Relaxed structures: Zr5Si3 on AlSb(001)

The contact is strained to fit the semiconductor's face, in one or more orientations, and the learned potential PET-MAD chose the terminations. DFT then relaxed each cell, with the semiconductor's middle held.

A periodic cell with two interfaces (Al40Sb46Si24Zr48), relaxed in r2SCAN:
158
Lattice="4.3701 8.7402 0 -8.7402 4.3701 0 -0.9314 2.7485 40.8376" pbc="T T T"
Al -2.185 2.185 0.772
Al -6.555 6.555 0.772
Al -2.185 6.555 0.772
Al 2.185 6.555 0.772
Al -2.185 10.925 0.772
Sb -6.555 4.37 2.318
Sb -2.185 4.37 2.318
Sb -6.555 8.74 2.318
Sb -2.185 8.74 2.318
Sb 2.185 8.74 2.318
Al -4.37 4.37 3.863
Al 0 4.37 3.863
Al -4.37 8.74 3.863
Al 0 8.74 3.863
Al -4.37 13.11 3.863
Sb 0 2.185 5.408
Sb -4.37 6.555 5.408
Sb 0 6.555 5.408
Sb -4.37 10.925 5.408
Sb 0 10.925 5.408
Al -2.202 2.21 6.95
Al -6.551 6.453 6.929
Al 2.158 6.538 6.877
Al -2.164 6.622 6.99
Al -2.148 10.924 7.027
Sb -6.669 8.703 8.331
Sb 2.101 8.682 8.376
Sb -2.286 4.414 8.502
Sb -6.311 4.378 8.582
Sb -1.879 8.755 8.663
Al -4.327 13.054 9.642
Al -0.065 4.484 10.011
Al -4.211 4.908 10.368
Al 0.315 8.647 10.439
Sb -3.619 7.777 10.76
Al -6.197 9.016 10.881
Sb -0.748 2.029 10.95
Sb -5.044 11.568 11.833
Sb -0.441 11.145 11.865
Sb -1.56 5.608 12.025
Sb -6.123 6.277 12.491
Zr 1.06 6.47 12.597
Zr -1.567 8.404 13.077
Zr 2.054 9.643 13.084
Zr 0.252 3.33 13.274
Zr -4.918 8.795 13.349
Zr -2.811 12.519 13.409
Zr -3.873 4.877 13.463
Si -2.106 3.098 14.715
Si -2.941 10.098 14.728
Si 0.583 8.11 14.84
Zr -0.321 10.86 14.841
Zr -1.052 5.82 14.921
Zr -5.448 11.633 14.875
Si -7.072 9.312 14.955
Si -8.69 5.454 15.208
Si -3.491 7.141 15.255
Zr -6.148 6.463 15.634
Zr -0.206 3.601 16.583
Zr -3.517 4.363 16.642
Zr -1.437 8.581 16.631
Zr -4.788 9.351 16.588
Zr 1.937 9.706 16.62
Zr -2.612 11.974 16.625
Zr 1.146 6.472 17.317
Si -5.172 11.92 17.748
Si -1.441 5.879 17.762
Zr -8.336 5.731 18.145
Si -6.639 7.967 18.14
Zr -3.939 7.197 18.163
Si -5.631 4.95 18.272
Si -2.034 2.738 18.662
Si -2.817 9.767 18.662
Zr -0.338 10.907 18.94
Zr 0.041 4.316 19.785
Zr -3.235 5.045 19.812
Zr -1.062 7.607 19.835
Zr 2.223 8.706 19.826
Zr -5.418 9.78 19.777
Zr -3.24 12.334 19.803
Zr -6.14 6.481 20.671
Si -8.813 5.914 20.946
Si -3.659 7.612 20.967
Si -0.837 12.424 21.356
Zr -2.511 2.914 21.467
Si 0.154 9.419 21.48
Zr -2.548 10.184 21.468
Si -5.04 11.509 21.849
Si -1.309 5.473 21.863
Zr 1.112 6.555 22.304
Zr 0.336 3.324 22.978
Zr -3.873 5.415 23.005
Zr -5.044 8.802 22.993
Zr 2.46 9.42 23.02
Zr -2.953 13.026 22.959
Zr -1.695 8.037 23.052
Zr -0.341 10.915 23.992
Si -2.146 3.193 24.392
Si -2.986 10.207 24.401
Zr -1.017 5.765 24.707
Si 0.58 8.06 24.699
Zr -5.44 11.564 24.676
Zr -6.162 6.536 24.819
Si -7.063 9.295 24.781
Si -3.525 7.28 24.94
Si -4.341 14.303 24.869
Zr -2.681 12.416 26.106
Zr -3.678 4.742 26.183
Zr 1.977 9.745 26.254
Zr -1.553 8.556 26.419
Zr 0.083 3.435 26.465
Zr -5.013 8.925 26.611
Zr 1.131 6.652 27.15
Sb -0.428 11.087 27.222
Sb -4.972 11.809 27.613
Sb -1.441 5.735 27.712
Sb -5.884 6.093 27.736
Sb 3.413 10.585 28.591
Al 1.048 9.241 29.008
Al -6.584 8.919 29.08
Al -3.588 9.132 29.069
Al -3.59 5.022 29.241
Al -3.18 13.736 29.62
Sb 1.292 6.958 30.518
Sb -3.073 11.318 30.74
Sb 1.125 11.495 30.746
Sb -3.169 7.132 30.854
Sb -7.369 7.236 31.071
Al -0.868 7.052 32.197
Al -5.308 11.51 32.21
Al -0.999 2.812 32.336
Al -0.991 11.433 32.404
Al -5.212 7.147 32.549
Sb -5.315 13.678 33.828
Sb -5.299 4.886 33.936
Sb -0.941 4.969 33.887
Sb -0.912 9.21 33.857
Sb -5.296 9.408 33.919
Al -3.116 4.934 35.43
Al -7.487 9.304 35.43
Al -3.116 9.304 35.43
Al 1.254 9.304 35.43
Al -3.116 13.674 35.43
Sb -7.487 7.119 36.975
Sb -3.116 7.119 36.975
Sb 1.254 7.119 36.975
Sb -3.116 11.489 36.975
Sb 1.254 11.489 36.975
Al -0.931 2.748 38.52
Al -5.301 7.119 38.52
Al -0.931 7.119 38.52
Al -5.301 11.489 38.52
Al -0.931 11.489 38.52
Sb -5.301 4.934 40.065
Sb -0.931 4.934 40.065
Sb -5.301 9.304 40.065
Sb -0.931 9.304 40.065
Sb -5.301 13.674 40.065
